Relaxed surfaces of Y4Co5Ru (C2)

Miller indices refer to the conventional cell with roughly a = 5.2 Å, b = 9.6 Å, c = 7.4 Å, beta = 90.9°. A slab's termination, or an adsorbate's site, needn't be the most stable one. Unless it was free, the lattice is the bulk crystal's, which may come from another functional.

A (010) slab (20 Co, 4 Ru and 16 Y atoms, net moment 0.1 μB), relaxed in r2SCAN with the first 20 atoms held:
40
Lattice="5.0497 0 0 -0.1172 7.4975 0 0 0 32.9088" pbc="T T F"
Y 3.771 1.17 12.495
Y 1.161 6.328 12.495
Co -0.059 3.749 13.2
Co 2.466 3.749 13.199
Co 1.207 1.927 14.016
Co 3.725 5.571 14.016
Co 0 0 14.866
Ru 2.525 0 14.909
Y 3.746 2.593 15.568
Y 1.186 4.905 15.568
Y 1.246 1.17 17.341
Y 3.686 6.328 17.341
Co -0.059 3.749 18.044
Co 2.466 3.749 18.045
Co 3.732 1.927 18.862
Co 1.2 5.571 18.862
Co 2.525 0 19.711
Ru 0 0 19.755
Y 1.221 2.593 20.413
Y 3.711 4.905 20.413
Y 1.241 1.396 7.692
Y 3.692 6.101 7.692
Co -0.059 3.749 8.593
Co 2.466 3.749 8.589
Co 3.729 1.907 9.24
Co 1.204 5.591 9.24
Ru 0 0 9.914
Co 2.525 0 9.898
Y 1.224 2.59 10.774
Y 3.709 4.908 10.774
Y 3.768 1.173 22.153
Y 1.165 6.325 22.153
Co -0.059 3.749 23.018
Co 2.466 3.749 23.018
Co 1.199 1.941 23.678
Co 3.733 5.556 23.678
Co 0 0 24.344
Ru 2.525 0 24.365
Y 3.735 2.353 25.263
Y 1.198 5.144 25.263

A (021) slab (30 Co, 6 Ru and 24 Y atoms), relaxed in r2SCAN with the first 24 atoms held:
60
Lattice="5.0497 0 0 -0.2344 17.8539 0 0 0 27.1052" pbc="T T F"
Co 1.2 6.001 11.316
Co 3.608 14.928 11.316
Y 3.771 0.5 11.72
Y 1.129 9.427 11.72
Y 3.711 4.599 12.258
Y 1.069 13.526 12.258
Ru 4.933 7.134 13.112
Co 2.408 7.158 13.075
Ru 2.29 16.061 13.112
Co 4.815 16.085 13.075
Co 1.207 0.31 13.408
Co 3.615 9.237 13.408
Co 2.466 2.284 13.71
Co 4.991 2.284 13.711
Co 2.349 11.211 13.711
Co 4.874 11.211 13.71
Y 1.161 4.832 14.519
Y 3.569 13.759 14.519
Y 3.746 0.028 15.073
Y 1.104 8.955 15.073
Co 3.725 3.371 15.386
Co 1.083 12.298 15.386
Y 3.654 6.797 15.789
Y 1.012 15.724 15.789
Y 1.158 3.046 7.746
Y 3.565 11.973 7.746
Y 1.211 7.315 8.283
Y 3.618 16.242 8.283
Ru 0.012 0.81 9.148
Co 2.512 0.853 9.13
Ru 2.42 9.737 9.148
Co 4.919 9.78 9.13
Co 3.718 2.948 9.359
Co 1.076 11.875 9.359
Co -0.059 4.924 9.609
Co 2.433 4.925 9.603
Co 2.349 13.851 9.609
Co 4.841 13.852 9.603
Y 3.686 7.481 10.519
Y 1.044 16.408 10.519
Y 1.212 2.645 10.995
Y 3.62 11.572 10.995
Y 1.201 1.974 16.348
Y 3.609 10.901 16.348
Co 4.923 4.53 17.15
Co 2.281 13.457 17.15
Ru 2.424 4.489 17.233
Ru 4.832 13.416 17.233
Co 1.085 6.572 17.396
Co 3.492 15.499 17.396
Co 2.285 8.57 17.72
Co 4.931 8.576 17.727
Co 2.289 17.503 17.727
Co 4.692 17.497 17.72
Y 3.722 2.345 18.652
Y 1.08 11.272 18.652
Co 1.197 0.808 19.05
Y 3.608 6.389 19.031
Co 3.605 9.735 19.05
Y 0.966 15.316 19.031
